Relaxed crystal structures

Ge2Te2S (Cmc21), relaxed in r2SCAN+rVV10:
{"group": "Cmc2_1", "cell": {"a": 3.871, "b": 22.882, "c": 5.78}, "sites": [["Ge", "4a", 0, 0.1069, 0], ["Ge", "4a", 0, 0.3098, 0.083], ["Te", "4a", 0, 0.2991, 0.6014], ["Te", "4a", 0, 0.485, 0.4793], ["S", "4a", 0, 0.1199, 0.5978]]}

Zr5Ge2Te2 (Cmce), relaxed in r2SCAN+rVV10:
{"group": "Cmce", "cell": {"a": 14.618, "b": 7.246, "c": 7.206}, "sites": [["Zr", "4a", 0, 0, 0], ["Zr", "16g", 0.1235, 0.1654, 0.3316], ["Ge", "8f", 0, 0.1306, 0.6296], ["Te", "8d", 0.2059, 0, 0]]}

Sc5Ge2Te2 (Cmce), relaxed in PBEsol:
{"group": "Cmce", "cell": {"a": 14.165, "b": 7.3, "c": 7.322}, "sites": [["Sc", "4a", 0, 0, 0], ["Sc", "16g", 0.125, 0.1624, 0.3355], ["Ge", "8f", 0, 0.1389, 0.6366], ["Te", "8d", 0.2055, 0, 0]]}

Sc5Ge3 (P63/mcm), no spin, relaxed in r2SCAN+rVV10:
{"group": "P6_3/mcm", "cell": {"a": 7.917, "c": 5.877}, "sites": [["Sc", "4d", "1/3", "2/3", 0], ["Sc", "6g", 0.2411, 0, 0.25], ["Ge", "6g", 0.6069, 0, 0.25]]}
